Relaxed structures from a DFT study of interstitial Ti in SiC (P63mc)

They can include metastable forms and reference structures, such as a clean host or a free molecule. Learned potentials proposed many of the starting structures, and made any amorphous part.

A periodic cell (C200Si200Ti, net moment 2 μB), relaxed in HSE06:
401
Lattice="15.3638 0 0 -7.6819 13.3055 0 0 0 20.1123" pbc="T T T"
Si 6.147 0.001 -0.002
Si 9.219 0.001 0
Si -1.537 2.661 -0.002
Si 4.61 2.662 -0.002
Si 7.683 2.661 0
Si 10.754 2.661 0
Si -3.073 5.322 -0.002
Si 0 5.322 -0.002
Si 3.073 5.322 -0.001
Si 1.537 7.983 -0.001
Si 0.001 10.644 -0.002
C 0.004 0.002 1.877
C 3.073 0.002 1.878
C 6.147 0.001 1.887
C 9.22 0.001 1.888
C 12.293 0 1.886
C -1.537 2.662 1.885
C 1.537 2.662 1.884
C 4.61 2.663 1.885
C 7.684 2.662 1.888
C 10.753 2.66 1.888
C -3.073 5.322 1.885
C 0 5.322 1.885
C 3.073 5.323 1.885
C 6.146 5.323 1.885
C 9.219 5.324 1.886
C -4.606 7.985 1.877
C -1.535 7.983 1.884
C 1.537 7.983 1.885
C 4.609 7.983 1.884
C 7.681 7.985 1.877
C -6.144 10.645 1.878
C -3.071 10.643 1.878
C 0.002 10.644 1.885
C 3.074 10.644 1.885
C 6.147 10.642 1.877
Si 0.001 1.774 2.511
Si 3.073 1.775 2.511
Si 6.146 1.777 2.514
Si 9.218 1.774 2.522
Si 12.291 1.776 2.515
Si -1.536 4.436 2.515
Si 1.537 4.436 2.514
Si 4.609 4.437 2.515
Si 7.681 4.436 2.513
Si 10.757 4.434 2.515
Si -3.072 7.097 2.511
Si 0.001 7.096 2.514
Si 3.074 7.097 2.514
Si 6.147 7.098 2.511
Si 9.219 7.105 2.498
Si -4.608 9.759 2.506
Si -1.535 9.757 2.511
Si 1.538 9.757 2.515
Si 4.611 9.757 2.511
Si 7.684 9.759 2.505
Si -6.144 12.419 2.506
Si -3.077 12.416 2.5
Si 0.003 12.417 2.514
Si 3.073 12.417 2.513
Si 6.154 12.415 2.498
C 0.001 1.774 4.403
C 3.074 1.775 4.404
C 6.146 1.776 4.409
C 9.216 1.772 4.421
C 12.29 1.774 4.411
C -1.537 4.435 4.407
C 1.537 4.436 4.406
C 4.611 4.437 4.408
C 7.683 4.439 4.408
C 10.754 4.434 4.411
C -3.073 7.097 4.403
C 0.001 7.096 4.406
C 3.074 7.097 4.406
C 6.148 7.099 4.403
C 9.22 7.117 4.382
C -4.607 9.761 4.396
C -1.535 9.758 4.404
C 1.539 9.758 4.408
C 4.613 9.758 4.403
C 7.687 9.76 4.396
C -6.142 12.418 4.396
C -3.084 12.412 4.385
C 0.002 12.418 4.409
C 3.077 12.417 4.408
C 6.164 12.409 4.382
Si 3.071 0 5.02
Si -1.534 2.661 5.029
Si 1.537 2.662 5.027
Si 4.607 2.664 5.03
Si 7.682 2.665 5.04
Si 10.75 2.658 5.049
Si -3.072 5.324 5.029
Si 0 5.322 5.028
Si 3.073 5.323 5.029
Si 6.144 5.329 5.03
Si 9.22 5.353 4.985
Si -4.606 7.992 5.019
Si -1.536 7.983 5.027
Si 1.538 7.983 5.029
Si 4.611 7.984 5.027
Si 7.683 7.992 5.019
Si -6.142 10.646 5.02
Si -3.074 10.643 5.02
Si 0.001 10.641 5.03
Si 3.078 10.64 5.03
Si 6.153 10.641 5.019
Si -7.673 13.304 5.019
Si -1.554 13.295 4.987
Si 1.54 13.304 5.04
Si 4.637 13.292 4.985
C -1.531 2.659 6.915
C 1.536 2.661 6.912
C 4.605 2.664 6.917
C 7.67 2.686 6.943
C -3.072 5.328 6.915
C 0 5.322 6.914
C 3.071 5.324 6.914
C 6.141 5.336 6.916
C 9.221 5.441 6.857
C -4.603 8.004 6.904
C -1.536 7.983 6.912
C 1.537 7.981 6.914
C 4.611 7.984 6.912
C 7.681 8.003 6.904
C -6.141 10.647 6.906
C -3.078 10.639 6.906
C 0.001 10.639 6.917
C 3.082 10.633 6.916
C 6.162 10.633 6.904
C 4.714 13.248 6.857
C -7.661 13.3 6.904
C -4.617 13.303 6.906
C -1.614 13.261 6.862
C 1.552 13.283 6.943
C 10.753 2.66 6.951
Si 10.93 0.746 7.491
Si 7.521 0.794 7.498
Si 1.541 0.887 7.541
Si 4.578 0.89 7.545
Si 13.872 0.885 7.542
Si 0.002 3.549 7.544
Si 3.068 3.551 7.544
Si 9.183 3.77 7.49
Si -1.535 6.21 7.544
Si 1.535 6.209 7.544
Si 4.604 6.216 7.545
Si 10.775 6.249 7.542
Si 7.662 6.25 7.546
Si -3.071 8.874 7.541
Si 0 8.864 7.544
Si 3.076 8.863 7.545
Si 6.148 8.872 7.541
Si 9.22 8.879 7.541
Si -4.609 11.531 7.541
Si -1.549 11.503 7.545
Si 4.635 11.494 7.546
Si 7.691 11.529 7.541
Si 6.134 3.565 7.558
Si 12.296 3.551 7.553
Si 1.546 11.513 7.558
Ti 9.229 1.78 8.464
C 10.85 0.789 9.442
C 1.539 0.887 9.433
C 4.595 0.884 9.434
C 13.849 0.877 9.43
C -0.002 3.547 9.434
C 3.063 3.55 9.434
C 6.114 3.566 9.441
C 12.301 3.554 9.433
C 9.181 3.68 9.442
C -1.539 6.208 9.434
C 1.533 6.207 9.435
C 4.603 6.214 9.435
C 7.672 6.241 9.435
C 10.757 6.233 9.43
C -3.072 8.873 9.433
C -0.003 8.861 9.434
C 3.074 8.862 9.435
C 6.145 8.87 9.433
C 9.219 8.877 9.433
C -4.609 11.531 9.434
C -1.546 11.521 9.434
C 1.536 11.495 9.441
C 4.632 11.507 9.435
C 7.688 11.529 9.433
C 7.599 0.839 9.456
Si 1.532 2.66 10.056
Si 4.593 2.66 10.058
Si 7.632 2.704 10.09
Si 10.774 2.672 10.057
Si 13.828 2.654 10.054
Si -0.004 5.32 10.055
Si 3.069 5.323 10.056
Si 6.142 5.339 10.057
Si 12.285 5.326 10.054
Si 9.212 5.37 10.072
Si -4.607 7.996 10.057
Si -1.539 7.98 10.056
Si 1.536 7.98 10.056
Si 4.61 7.984 10.056
Si 7.678 7.999 10.059
Si -6.143 10.646 10.058
Si -3.077 10.64 10.059
Si -0.009 10.631 10.058
Si 3.085 10.632 10.057
Si 6.158 10.633 10.059
Si 1.549 13.241 10.09
Si -7.67 13.301 10.057
Si -4.616 13.304 10.059
Si -1.565 13.289 10.074
Si 4.647 13.276 10.072
C 1.534 2.66 11.942
C 4.604 2.66 11.943
C 10.751 2.659 11.934
C 13.826 2.657 11.939
C -0.003 5.32 11.941
C 3.071 5.322 11.942
C 6.144 5.328 11.943
C 12.287 5.323 11.939
C -4.611 7.988 11.944
C -1.539 7.982 11.942
C 1.535 7.982 11.942
C 4.61 7.984 11.943
C 7.682 7.99 11.946
C -6.144 10.645 11.944
C -3.076 10.643 11.945
C -0.004 10.64 11.943
C 3.077 10.64 11.943
C 6.151 10.641 11.946
C -7.679 13.302 11.944
C -4.612 13.304 11.945
C 7.674 2.665 11.953
C 9.214 5.341 11.954
C -1.55 13.297 11.956
C 1.536 13.297 11.953
C 4.623 13.292 11.954
Si -0.002 1.771 12.57
Si 3.069 1.773 12.572
Si 6.137 1.77 12.574
Si 9.216 1.773 12.553
Si 12.291 1.767 12.563
Si -1.541 4.433 12.566
Si 1.534 4.434 12.569
Si 4.608 4.436 12.569
Si 7.681 4.447 12.573
Si 10.749 4.439 12.563
Si -3.076 7.096 12.57
Si -0.002 7.095 12.569
Si 3.073 7.096 12.57
Si 6.147 7.1 12.572
Si 9.217 7.107 12.58
Si -4.61 9.758 12.574
Si -1.54 9.755 12.572
Si 1.536 9.756 12.569
Si 4.613 9.756 12.572
Si 7.684 9.759 12.575
Si -6.145 12.417 12.574
Si -3.082 12.413 12.581
Si -0.008 12.413 12.574
Si 3.082 12.411 12.573
Si 6.154 12.412 12.58
C -0.001 1.773 14.462
C 3.071 1.773 14.464
C 6.143 1.773 14.464
C 9.216 1.773 14.454
C 12.289 1.773 14.458
C -1.538 4.434 14.459
C 1.535 4.435 14.462
C 4.608 4.435 14.462
C 7.68 4.436 14.464
C 10.752 4.434 14.458
C -3.074 7.095 14.462
C -0.001 7.095 14.462
C 3.072 7.096 14.462
C 6.146 7.097 14.464
C 9.218 7.1 14.469
C -4.61 9.757 14.465
C -1.538 9.756 14.464
C 1.536 9.757 14.462
C 4.61 9.757 14.464
C 7.683 9.758 14.466
C -6.146 12.418 14.465
C -3.077 12.416 14.47
C -0.002 12.417 14.464
C 3.073 12.417 14.464
C 6.149 12.416 14.469
Si 0.001 0 15.086
Si 3.071 0 15.086
Si 6.144 -0.001 15.085
Si 9.218 0 15.08
Si 12.291 -0.001 15.082
Si 1.535 2.661 15.083
Si 4.608 2.661 15.084
Si 7.682 2.66 15.08
Si 10.752 2.66 15.078
Si 13.825 2.66 15.08
Si -0.002 5.321 15.081
Si 3.072 5.322 15.082
Si 6.145 5.323 15.084
Si 9.218 5.323 15.082
Si 12.289 5.32 15.08
Si -4.609 7.984 15.086
Si -1.537 7.982 15.083
Si 1.536 7.983 15.082
Si 4.609 7.983 15.084
Si 7.681 7.984 15.086
Si -6.145 10.644 15.085
Si -3.074 10.643 15.086
Si -0.001 10.643 15.084
Si 3.073 10.643 15.084
Si 6.146 10.643 15.086
C 0 0.001 16.971
C 3.073 0.001 16.971
C 6.146 0 16.971
C 9.218 0 16.968
C 12.291 0 16.969
C -1.538 2.661 16.968
C 1.536 2.662 16.969
C 4.609 2.662 16.97
C 7.682 2.661 16.968
C 10.754 2.66 16.967
C -3.074 5.321 16.968
C -0.001 5.322 16.968
C 3.072 5.322 16.969
C 6.145 5.322 16.97
C 9.218 5.322 16.969
C -4.608 7.983 16.971
C -1.536 7.982 16.969
C 1.536 7.983 16.969
C 4.608 7.983 16.97
C 7.681 7.983 16.971
C -6.145 10.645 16.97
C -3.072 10.644 16.971
C 0 10.644 16.97
C 3.072 10.644 16.97
C 6.145 10.644 16.971
Si 1.536 0.888 17.597
Si 4.61 0.888 17.598
Si 7.682 0.887 17.598
Si 10.754 0.887 17.597
Si 13.827 0.887 17.597
Si -0.001 3.548 17.597
Si 3.072 3.548 17.598
Si 6.146 3.548 17.597
Si 9.218 3.548 17.597
Si 12.29 3.547 17.596
Si -1.537 6.208 17.597
Si 1.536 6.209 17.597
Si 4.608 6.209 17.598
Si 7.682 6.209 17.597
Si 10.755 6.208 17.597
Si -3.072 8.87 17.597
Si 0 8.87 17.598
Si 3.072 8.87 17.598
Si 6.144 8.87 17.597
Si 9.219 8.87 17.597
Si -4.609 11.532 17.597
Si -1.536 11.531 17.598
Si 1.536 11.532 17.597
Si 4.609 11.532 17.597
Si 7.682 11.532 17.597
C 1.537 0.889 19.487
C 4.611 0.888 19.49
C 7.683 0.888 19.491
C 10.755 0.887 19.49
C 13.827 0.888 19.489
C -0.001 3.548 19.49
C 3.073 3.549 19.49
C 6.147 3.548 19.491
C 9.219 3.548 19.49
C 12.29 3.548 19.49
C -1.537 6.209 19.49
C 1.536 6.209 19.49
C 4.609 6.209 19.49
C 7.682 6.209 19.489
C 10.755 6.209 19.489
C -3.071 8.87 19.487
C 0.001 8.87 19.49
C 3.072 8.87 19.49
C 6.144 8.87 19.487
C 9.219 8.87 19.487
C -4.608 11.532 19.488
C -1.535 11.532 19.49
C 1.537 11.532 19.491
C 4.609 11.532 19.489
C 7.682 11.532 19.487
Si 0.002 0.001 20.105
Si 3.073 0.002 20.106
Si 12.291 0.001 20.11
Si 1.536 2.662 20.11
Si 6.146 5.322 20.11
Si 9.219 5.322 20.11
Si -4.607 7.984 20.105
Si -1.536 7.983 20.11
Si 4.609 7.983 20.11
Si 7.681 7.984 20.105
Si -6.145 10.645 20.106
Si -3.071 10.644 20.106
Si 3.073 10.645 20.11
Si 6.146 10.643 20.105

A periodic cell (C200Si200Ti, charge +2, net moment 2 μB), relaxed in DD-r2SCAN (15.1% exact exchange):
401
Lattice="15.3472 0 0 -7.6736 13.291 0 0 0 20.0951" pbc="T T T"
C 9.208 5.208 1.836
C -2.975 10.688 1.836
C 6.044 10.688 1.836
C 3.073 0.002 1.884
C 6.15 0.01 1.877
C 9.208 0 1.878
C 12.266 0.01 1.877
C 15.343 0.002 1.884
C 7.67 2.644 1.877
C 10.745 2.644 1.877
C 1.534 2.659 1.883
C 4.605 2.658 1.882
C 13.811 2.658 1.882
C 0 5.317 1.883
C 3.068 5.317 1.883
C 6.138 5.313 1.884
C 12.277 5.313 1.884
C -4.6 7.972 1.887
C -1.532 7.977 1.884
C 1.534 7.976 1.882
C 4.6 7.977 1.884
C 7.668 7.972 1.887
C -6.139 10.638 1.887
C 0.014 10.638 1.877
C 3.055 10.638 1.877
Si 9.208 6.889 2.388
Si -4.431 9.847 2.388
Si 7.5 9.847 2.388
Si -0.001 1.781 2.513
Si 3.069 1.781 2.513
Si 6.138 1.772 2.511
Si 9.208 1.765 2.511
Si 12.277 1.772 2.511
Si -1.528 4.427 2.513
Si 1.534 4.431 2.513
Si 4.597 4.427 2.513
Si 7.648 4.391 2.513
Si 10.767 4.391 2.513
Si -3.048 7.076 2.517
Si 0.007 7.085 2.513
Si 3.062 7.085 2.513
Si 6.117 7.076 2.517
Si -1.488 9.746 2.513
Si 1.534 9.747 2.511
Si 4.556 9.746 2.513
Si -6.139 12.43 2.517
Si -3.048 12.447 2.513
Si 0.006 12.409 2.511
Si 3.063 12.409 2.511
Si 6.116 12.447 2.513
Ti 9.208 8.861 3.404
C -0.002 1.778 4.402
C 3.07 1.778 4.402
C 6.138 1.773 4.402
C 9.208 1.771 4.402
C 12.277 1.773 4.402
C -1.531 4.427 4.402
C 1.534 4.431 4.403
C 4.6 4.427 4.402
C 7.671 4.423 4.401
C 10.745 4.423 4.401
C 9.208 7.042 4.433
C -3.045 7.074 4.405
C 0.005 7.087 4.402
C 3.064 7.087 4.402
C 6.113 7.074 4.405
C -1.527 9.749 4.401
C 1.534 9.747 4.402
C 4.596 9.749 4.401
C -4.564 9.771 4.433
C 7.632 9.771 4.433
C -6.139 12.435 4.405
C -3.065 12.411 4.401
C 0.001 12.406 4.402
C 3.067 12.406 4.402
C 6.133 12.411 4.401
Si -0.012 0.019 5.033
Si 3.081 0.019 5.033
Si 6.147 0.006 5.03
Si 9.208 0 5.028
Si 12.268 0.006 5.03
Si 7.673 2.648 5.03
Si 10.743 2.648 5.03
Si -1.536 2.658 5.028
Si 1.534 2.662 5.028
Si 4.604 2.658 5.028
Si -3.06 5.297 5.033
Si 0.003 5.315 5.028
Si 3.066 5.315 5.028
Si 6.128 5.297 5.033
Si 9.208 5.274 5.047
Si -1.513 7.976 5.033
Si 1.534 7.976 5.028
Si 4.582 7.976 5.033
Si 0.009 10.638 5.03
Si 3.059 10.638 5.03
Si -3.033 10.654 5.047
Si 6.102 10.654 5.047
Si -4.521 7.927 5.097
Si 7.589 7.927 5.097
Si -6.139 10.73 5.097
C -0.003 0.002 6.911
C 3.071 0.002 6.911
C 6.14 0.001 6.91
C 9.208 0 6.909
C 12.276 0.001 6.91
C -1.535 2.659 6.909
C 1.534 2.659 6.909
C 4.604 2.659 6.909
C 7.673 2.657 6.91
C 10.743 2.657 6.91
C -3.069 5.314 6.911
C 0 5.317 6.909
C 3.069 5.317 6.909
C 6.138 5.314 6.911
C 9.208 5.311 6.918
C -4.598 7.971 6.937
C -1.533 7.976 6.911
C 1.534 7.975 6.909
C 4.601 7.976 6.911
C 7.666 7.971 6.937
C -6.139 10.641 6.937
C -3.065 10.636 6.918
C 0.001 10.634 6.91
C 3.068 10.634 6.91
C 6.133 10.636 6.918
Si 1.534 0.891 7.543
Si 4.607 0.89 7.544
Si 7.675 0.886 7.543
Si 10.741 0.886 7.543
Si 13.809 0.89 7.544
Si 0 3.545 7.541
Si 3.069 3.545 7.541
Si 6.137 3.54 7.544
Si 9.208 3.535 7.548
Si 12.278 3.54 7.544
Si -1.532 6.201 7.543
Si 1.534 6.203 7.541
Si 4.6 6.201 7.543
Si 0.004 8.862 7.544
Si 3.064 8.862 7.544
Si -1.526 11.524 7.548
Si 1.534 11.521 7.543
Si 4.595 11.524 7.548
Si 7.669 6.187 7.557
Si 10.746 6.187 7.557
Si -3.054 8.866 7.557
Si 6.122 8.866 7.557
Si 9.208 8.861 7.555
Si -4.592 11.531 7.557
Si 7.661 11.531 7.557
C 1.534 0.886 9.429
C 4.604 0.887 9.429
C 7.673 0.886 9.429
C 10.742 0.886 9.429
C 13.811 0.887 9.429
C 0 3.545 9.428
C 3.069 3.545 9.428
C 6.138 3.544 9.429
C 9.208 3.543 9.431
C 12.277 3.544 9.429
C -1.535 6.203 9.429
C 1.534 6.203 9.428
C 4.604 6.203 9.429
C 7.673 6.2 9.435
C 10.743 6.2 9.435
C -3.068 8.862 9.435
C 0 8.861 9.429
C 3.068 8.861 9.429
C 6.136 8.862 9.435
C 9.208 8.861 9.432
C -4.602 11.521 9.435
C -1.534 11.52 9.431
C 1.534 11.52 9.429
C 4.602 11.52 9.431
C 7.671 11.521 9.435
Si -0.001 0.004 10.055
Si 3.07 0.004 10.055
Si 6.139 0.002 10.053
Si 9.208 0 10.051
Si 12.276 0.002 10.053
Si -1.534 2.659 10.052
Si 1.534 2.66 10.051
Si 4.603 2.659 10.052
Si 7.672 2.657 10.053
Si 10.743 2.657 10.053
Si -3.067 5.314 10.055
Si 0.001 5.316 10.051
Si 3.068 5.316 10.051
Si 6.135 5.314 10.055
Si 9.208 5.313 10.058
Si -4.602 7.974 10.056
Si -1.532 7.974 10.055
Si 1.534 7.974 10.052
Si 4.6 7.974 10.055
Si 7.671 7.974 10.056
Si -6.139 10.636 10.056
Si -3.066 10.635 10.058
Si 0.001 10.633 10.053
Si 3.067 10.633 10.053
Si 6.135 10.635 10.058
C 0 0.001 11.935
C 3.069 0.001 11.935
C 6.138 0.001 11.933
C 9.208 0 11.932
C 12.277 0.001 11.933
C -1.535 2.659 11.933
C 1.534 2.659 11.933
C 4.603 2.659 11.933
C 7.673 2.659 11.933
C 10.743 2.659 11.933
C -3.069 5.316 11.935
C 0 5.317 11.933
C 3.069 5.317 11.933
C 6.137 5.316 11.935
C 9.208 5.316 11.936
C -4.605 7.975 11.935
C -1.534 7.974 11.935
C 1.534 7.974 11.933
C 4.603 7.974 11.935
C 7.673 7.975 11.935
C -6.139 10.633 11.935
C -3.069 10.634 11.936
C 0 10.633 11.933
C 3.069 10.633 11.933
C 6.138 10.634 11.936
Si 0 1.774 12.562
Si 3.069 1.774 12.562
Si 6.137 1.773 12.56
Si 9.208 1.772 12.56
Si 12.278 1.773 12.56
Si -1.534 4.43 12.562
Si 1.534 4.431 12.561
Si 4.602 4.43 12.562
Si 7.672 4.43 12.562
Si 10.743 4.43 12.562
Si -3.069 7.088 12.562
Si 0 7.088 12.562
Si 3.068 7.088 12.562
Si 6.137 7.088 12.562
Si 9.208 7.088 12.562
Si -4.604 9.748 12.562
Si -1.534 9.747 12.562
Si 1.534 9.746 12.56
Si 4.602 9.747 12.562
Si 7.672 9.748 12.562
Si -6.139 12.407 12.562
Si -3.07 12.407 12.562
Si 0 12.406 12.56
Si 3.069 12.406 12.56
Si 6.138 12.407 12.562
C 6.137 1.773 14.448
C 9.208 1.773 14.448
C 12.278 1.773 14.448
C 1.534 9.746 14.448
C -0.001 12.405 14.448
C 3.069 12.405 14.448
C 0 1.773 14.451
C 3.069 1.773 14.451
C -1.535 4.431 14.451
C 1.534 4.431 14.451
C 4.603 4.431 14.451
C 7.672 4.431 14.45
C 10.743 4.431 14.45
C -3.07 7.089 14.451
C 0 7.088 14.451
C 3.069 7.088 14.451
C 6.138 7.089 14.451
C 9.208 7.089 14.451
C -4.605 9.747 14.451
C -1.535 9.747 14.45
C 4.603 9.747 14.45
C 7.673 9.747 14.451
C -6.139 12.406 14.451
C -3.07 12.406 14.45
C 6.139 12.406 14.45
Si -0.001 0.002 15.068
Si 3.069 0.002 15.068
Si 6.139 0.002 15.064
Si 9.208 0 15.065
Si 12.277 0.002 15.064
Si -1.535 2.659 15.068
Si 1.534 2.659 15.07
Si 4.603 2.659 15.068
Si 7.672 2.657 15.064
Si 10.744 2.657 15.064
Si -3.069 5.316 15.068
Si 0 5.316 15.07
Si 3.068 5.316 15.07
Si 6.137 5.316 15.068
Si 9.208 5.316 15.066
Si -4.604 7.975 15.066
Si -1.534 7.974 15.068
Si 1.534 7.975 15.068
Si 4.602 7.974 15.068
Si 7.672 7.975 15.066
Si -6.139 10.634 15.066
Si -3.069 10.634 15.066
Si 0.001 10.633 15.064
Si 3.067 10.633 15.064
Si 6.137 10.634 15.066
C 6.139 0.003 16.949
C 12.277 0.003 16.949
C 7.671 2.657 16.949
C 10.745 2.657 16.949
C 0.002 10.632 16.949
C 3.066 10.632 16.949
C 0 0.002 16.954
C 3.069 0.002 16.954
C 9.208 0 16.95
C -1.535 2.659 16.954
C 1.534 2.659 16.956
C 4.603 2.659 16.954
C -3.069 5.316 16.954
C 0 5.317 16.956
C 3.069 5.317 16.956
C 6.137 5.316 16.954
C 9.208 5.315 16.954
C -4.604 7.975 16.955
C -1.534 7.974 16.954
C 1.534 7.975 16.954
C 4.603 7.974 16.954
C 7.673 7.975 16.955
C -6.139 10.634 16.955
C -3.068 10.634 16.954
C 6.137 10.634 16.954
Si 1.534 0.888 17.579
Si 4.605 0.888 17.577
Si 7.674 0.886 17.574
Si 10.742 0.886 17.574
Si 13.811 0.888 17.577
Si 0 3.545 17.581
Si 3.069 3.545 17.581
Si 6.138 3.543 17.577
Si 9.208 3.535 17.565
Si 12.278 3.543 17.577
Si -1.534 6.202 17.579
Si 1.534 6.203 17.581
Si 4.602 6.202 17.579
Si 7.671 6.2 17.571
Si 10.745 6.2 17.571
Si -3.067 8.86 17.571
Si 0.001 8.861 17.577
Si 3.067 8.861 17.577
Si 6.135 8.86 17.571
Si 9.208 8.861 17.57
Si -4.604 11.523 17.571
Si -1.527 11.524 17.565
Si 1.534 11.52 17.574
Si 4.595 11.524 17.565
Si 7.672 11.523 17.571
C 1.534 0.886 19.474
C 4.605 0.887 19.471
C 7.675 0.886 19.466
C 10.741 0.886 19.466
C 13.811 0.887 19.471
C -0.001 3.545 19.474
C 3.069 3.545 19.474
C 6.139 3.543 19.471
C 9.208 3.526 19.454
C 12.277 3.543 19.471
C -1.535 6.203 19.474
C 1.534 6.203 19.474
C 4.604 6.203 19.474
C 7.673 6.199 19.471
C 10.742 6.199 19.471
C -3.067 8.863 19.471
C 0 8.862 19.471
C 3.068 8.862 19.471
C 6.135 8.863 19.471
C 9.208 8.861 19.471
C -4.601 11.521 19.471
C -1.519 11.528 19.454
C 1.534 11.521 19.466
C 4.588 11.528 19.454
C 7.67 11.521 19.471
Si 9.208 5.286 20.039
Si -3.043 10.649 20.039
Si 6.112 10.649 20.039
Si -0.002 0.007 20.088
Si 3.071 0.007 20.088
Si 6.143 0.006 20.084
Si 9.208 0 20.086
Si 12.272 0.006 20.084
Si -1.534 2.659 20.09
Si 1.534 2.661 20.092
Si 4.603 2.659 20.09
Si 7.67 2.651 20.084
Si 10.745 2.651 20.084
Si -3.065 5.312 20.088
Si 0.001 5.316 20.092
Si 3.067 5.316 20.092
Si 6.133 5.312 20.088
Si -4.603 7.974 20.066
Si -1.529 7.973 20.088
Si 1.534 7.974 20.09
Si 4.597 7.973 20.088
Si 7.671 7.974 20.066
Si -6.139 10.636 20.066
Si 0.007 10.635 20.084
Si 3.061 10.635 20.084
